Relaxed crystal structures

Hg11MoTe4S8 (P1), relaxed in r2SCAN+rVV10:
{"group": "P1", "cell": {"a": 7.481, "b": 12.788, "c": 7.545, "alpha": 90.59, "beta": 110.09, "gamma": 90.6}, "sites": [["Mo", "1a", -0.0115, 0.0721, -0.018], ["Hg", "1a", 0.0192, 0.9136, 0.5094], ["Hg", "1a", 0.5, 0.5776, 0.0041], ["Hg", "1a", 0.4912, 0.4287, 0.5], ["Hg", "1a", 0.027, 0.235, 0.475], ["Hg", "1a", 0.026, 0.7626, 0.0071], ["Hg", "1a", 0.5203, 0.7423, 0.5052], ["Hg", "1a", 0.5164, 0.2608, -0.003], ["Hg", "1a", 0.025, 0.3971, 0.0184], ["Hg", "1a", 0.0265, 0.5975, 0.5411], ["Hg", "1a", 0.5362, 0.8988, 0.035], ["Hg", "1a", 0.5454, 0.1134, 0.5216], ["Te", "1a", 0.3685, 0.0837, 0.1284], ["Te", "1a", 0.413, 0.9251, 0.6439], ["Te", "1a", 0.8985, 0.584, 0.1424], ["Te", "1a", 0.8881, 0.408, 0.6256], ["S", "1a", 0.3896, 0.2616, 0.6351], ["S", "1a", 0.3942, 0.7428, 0.1429], ["S", "1a", 0.8909, 0.7595, 0.6433], ["S", "1a", 0.8934, 0.2187, 0.1086], ["S", "1a", 0.3905, 0.4154, 0.1385], ["S", "1a", 0.3909, 0.5886, 0.6425], ["S", "1a", 0.9061, 0.9318, 0.1417], ["S", "1a", 0.9069, 0.0855, 0.654]]}

Hg11TcTe4S8 (P1), relaxed in r2SCAN+rVV10:
{"group": "P1", "cell": {"a": 7.44, "b": 12.922, "c": 7.462, "alpha": 90.02, "beta": 109.65, "gamma": 89.95}, "sites": [["Tc", "1a", -0.0283, 0.0808, -0.0128], ["Hg", "1a", 0.0056, 0.9182, 0.4964], ["Hg", "1a", 0.5012, 0.5798, 0.0047], ["Hg", "1a", 0.4983, 0.4202, 0.5], ["Hg", "1a", 0.0341, 0.237, 0.5043], ["Hg", "1a", 0.0224, 0.7651, 0.0044], ["Hg", "1a", 0.5226, 0.7376, 0.507], ["Hg", "1a", 0.5234, 0.2595, 0.0098], ["Hg", "1a", 0.026, 0.3985, 0.0311], ["Hg", "1a", 0.0322, 0.6017, 0.5385], ["Hg", "1a", 0.5251, 0.9023, 0.038], ["Hg", "1a", 0.541, 0.1022, 0.5254], ["Te", "1a", 0.3693, 0.0857, 0.1306], ["Te", "1a", 0.4025, 0.9177, 0.6396], ["Te", "1a", 0.8988, 0.586, 0.14], ["Te", "1a", 0.8973, 0.4136, 0.6349], ["S", "1a", 0.3983, 0.2571, 0.6409], ["S", "1a", 0.3902, 0.7421, 0.14], ["S", "1a", 0.8907, 0.7602, 0.6378], ["S", "1a", 0.8932, 0.2353, 0.1348], ["S", "1a", 0.3917, 0.4164, 0.1361], ["S", "1a", 0.395, 0.5824, 0.639], ["S", "1a", 0.8922, 0.9248, 0.1299], ["S", "1a", 0.9038, 0.0824, 0.6449]]}

Hg3TeS2 (Cc), relaxed in HSEsol:
{"group": "Cc", "cell": {"a": 7.406, "b": 12.865, "c": 7.403, "beta": 109.37}, "sites": [["Hg", "4a", 0, 0.0808, 0], ["Hg", "4a", 0.0266, 0.2379, 0.504], ["Hg", "4a", 0.0337, 0.3992, 0.0298], ["Te", "4a", 0.3968, 0.0846, 0.1346], ["S", "4a", 0.3925, 0.2575, 0.6367], ["S", "4a", 0.3948, 0.4172, 0.1347]]}

MgHg10TcTe4S8 (P1), relaxed in r2SCAN+rVV10:
{"group": "P1", "cell": {"a": 7.434, "b": 12.861, "c": 7.435, "alpha": 90.05, "beta": 109.65, "gamma": 89.97}, "sites": [["Tc", "1a", -0.0267, 0.0806, -0.0121], ["Hg", "1a", 0.0016, 0.9138, 0.4938], ["Mg", "1a", 0.4788, 0.5809, -0.0002], ["Hg", "1a", 0.503, 0.4229, 0.5017], ["Hg", "1a", 0.0349, 0.2344, 0.5012], ["Hg", "1a", 0.0225, 0.7613, 0.0102], ["Hg", "1a", 0.5261, 0.7378, 0.5093], ["Hg", "1a", 0.5209, 0.2621, 0.0099], ["Hg", "1a", 0.0248, 0.4037, 0.0379], ["Hg", "1a", 0.0356, 0.5977, 0.5362], ["Hg", "1a", 0.5212, 0.8998, 0.0318], ["Hg", "1a", 0.5453, 0.1046, 0.526], ["Te", "1a", 0.3713, 0.0856, 0.13], ["Te", "1a", 0.3997, 0.9186, 0.6343], ["Te", "1a", 0.8786, 0.5865, 0.1387], ["Te", "1a", 0.8998, 0.4107, 0.6384], ["S", "1a", 0.3982, 0.2588, 0.6393], ["S", "1a", 0.3905, 0.7374, 0.1387], ["S", "1a", 0.893, 0.7568, 0.6406], ["S", "1a", 0.8922, 0.2364, 0.133], ["S", "1a", 0.3916, 0.4224, 0.1351], ["S", "1a", 0.3991, 0.5831, 0.6511], ["S", "1a", 0.8902, 0.9236, 0.1278], ["S", "1a", 0.9058, 0.0803, 0.6448]]}

Hg10GeTcTe4S8 (P1), relaxed in r2SCAN+rVV10:
{"group": "P1", "cell": {"a": 7.358, "b": 12.526, "c": 7.667, "alpha": 94.53, "beta": 112.06, "gamma": 92.12}, "sites": [["Tc", "1a", -0.0474, 0.0717, -0.0319], ["Hg", "1a", -0.0013, 0.9645, 0.4538], ["Ge", "1a", 0.4669, 0.5414, -0.0229], ["Hg", "1a", 0.5479, 0.4242, 0.5654], ["Hg", "1a", 0.0312, 0.2714, 0.4951], ["Hg", "1a", -0.0878, 0.7212, -0.0531], ["Hg", "1a", 0.5609, 0.7309, 0.417], ["Hg", "1a", 0.5093, 0.2529, 0.0215], ["Hg", "1a", 0.0442, 0.3986, 0.0453], ["Hg", "1a", 0.1284, 0.6608, 0.5773], ["Hg", "1a", 0.4816, 0.8843, -0.0309], ["Hg", "1a", 0.5358, 0.102, 0.5238], ["Te", "1a", 0.3639, 0.0712, 0.1242], ["Te", "1a", 0.3872, 0.9065, 0.5871], ["Te", "1a", 0.8718, 0.5771, 0.1762], ["Te", "1a", 0.9566, 0.4524, 0.6764], ["S", "1a", 0.4128, 0.2627, 0.6623], ["S", "1a", 0.3676, 0.7109, 0.0769], ["S", "1a", 0.9084, 0.7869, 0.6464], ["S", "1a", 0.8961, 0.2352, 0.1365], ["S", "1a", 0.424, 0.417, 0.1957], ["S", "1a", 0.4631, 0.6151, 0.6363], ["S", "1a", 0.866, 0.9169, 0.1014], ["S", "1a", 0.9124, 0.1083, 0.6475]]}

PbHg10TcTe4S8 (P1), relaxed in r2SCAN+rVV10:
{"group": "P1", "cell": {"a": 7.346, "b": 12.913, "c": 7.642, "alpha": 89.74, "beta": 111.76, "gamma": 89.98}, "sites": [["Tc", "1a", -0.039, 0.0814, -0.0178], ["Hg", "1a", -0.0132, 0.9166, 0.4803], ["Pb", "1a", 0.3619, 0.5847, -0.0679], ["Hg", "1a", 0.5286, 0.4094, 0.5364], ["Hg", "1a", 0.0042, 0.2367, 0.4743], ["Hg", "1a", 0.0421, 0.7692, 0.0644], ["Hg", "1a", 0.5775, 0.7189, 0.5552], ["Hg", "1a", 0.4773, 0.2596, -0.0181], ["Hg", "1a", 0.0352, 0.4001, 0.0593], ["Hg", "1a", -0.0388, 0.5995, 0.4534], ["Hg", "1a", 0.4752, 0.9118, 0.007], ["Hg", "1a", 0.5531, 0.0891, 0.5497], ["Te", "1a", 0.3693, 0.0893, 0.1486], ["Te", "1a", 0.4016, 0.9045, 0.6288], ["Te", "1a", 0.8255, 0.5862, 0.0686], ["Te", "1a", 0.9298, 0.4147, 0.6461], ["S", "1a", 0.3924, 0.2475, 0.6322], ["S", "1a", 0.4053, 0.7543, 0.1692], ["S", "1a", 0.931, 0.7535, 0.651], ["S", "1a", 0.8737, 0.2363, 0.1168], ["S", "1a", 0.4034, 0.4087, 0.1592], ["S", "1a", 0.3554, 0.5764, 0.5472], ["S", "1a", 0.8723, 0.9283, 0.1214], ["S", "1a", 0.9239, 0.0805, 0.6503]]}

Hg11RuTe4S8 (P1), relaxed in r2SCAN+rVV10:
{"group": "P1", "cell": {"a": 7.452, "b": 12.685, "c": 7.514, "alpha": 89.93, "beta": 110.4, "gamma": 90.04}, "sites": [["Ru", "1a", -0.0031, 0.0827, -0.0176], ["Hg", "1a", -0.0091, 0.9231, 0.4757], ["Hg", "1a", 0.5008, 0.5801, 0.0051], ["Hg", "1a", 0.4941, 0.4196, 0.5018], ["Hg", "1a", 0.0323, 0.2331, 0.4876], ["Hg", "1a", 0.0305, 0.7694, -0.0006], ["Hg", "1a", 0.5235, 0.7369, 0.5075], ["Hg", "1a", 0.5341, 0.2579, 0.0092], ["Hg", "1a", 0.0299, 0.3955, 0.0246], ["Hg", "1a", 0.0268, 0.6008, 0.5334], ["Hg", "1a", 0.5385, 0.9076, 0.037], ["Hg", "1a", 0.5432, 0.0974, 0.531], ["Te", "1a", 0.36, 0.0866, 0.1317], ["Te", "1a", 0.3924, 0.916, 0.6394], ["Te", "1a", 0.9019, 0.5872, 0.1347], ["Te", "1a", 0.8947, 0.4095, 0.6288], ["S", "1a", 0.397, 0.2541, 0.6433], ["S", "1a", 0.3984, 0.7456, 0.1421], ["S", "1a", 0.8905, 0.7633, 0.6333], ["S", "1a", 0.906, 0.2174, 0.1205], ["S", "1a", 0.3971, 0.4145, 0.1393], ["S", "1a", 0.3921, 0.5822, 0.6408], ["S", "1a", 0.9059, 0.9445, 0.1114], ["S", "1a", 0.9072, 0.0839, 0.6642]]}

CaHg10TcTe4S8 (P1), relaxed in r2SCAN+rVV10:
{"group": "P1", "cell": {"a": 7.429, "b": 12.763, "c": 7.451, "alpha": 91.3, "beta": 109.66, "gamma": 88.49}, "sites": [["Tc", "1a", -0.0023, 0.0728, 0.0008], ["Hg", "1a", 0.021, 0.8625, 0.4903], ["Hg", "1a", 0.4937, 0.5684, 0.0158], ["Hg", "1a", 0.5498, 0.4407, 0.5282], ["Ca", "1a", 0.1129, 0.1545, 0.4689], ["Hg", "1a", 0.016, 0.7666, -0.006], ["Hg", "1a", 0.526, 0.753, 0.5037], ["Hg", "1a", 0.5221, 0.2553, 0.0431], ["Hg", "1a", 0.0123, 0.3946, 0.0013], ["Hg", "1a", 0.051, 0.5544, 0.5173], ["Hg", "1a", 0.5091, 0.9033, 0.031], ["Hg", "1a", 0.6329, 0.1473, 0.6146], ["Te", "1a", 0.3873, 0.0863, 0.1885], ["Te", "1a", 0.3944, 0.9342, 0.6392], ["Te", "1a", 0.8905, 0.583, 0.1261], ["Te", "1a", 0.9214, 0.3695, 0.6099], ["S", "1a", 0.4143, 0.2741, 0.6709], ["S", "1a", 0.3832, 0.7432, 0.1403], ["S", "1a", 0.8912, 0.7245, 0.6357], ["S", "1a", 0.8885, 0.2314, 0.1231], ["S", "1a", 0.3827, 0.4178, 0.1582], ["S", "1a", 0.4044, 0.5929, 0.6506], ["S", "1a", 0.8868, 0.9222, 0.1385], ["S", "1a", 0.918, 0.0458, 0.6589]]}
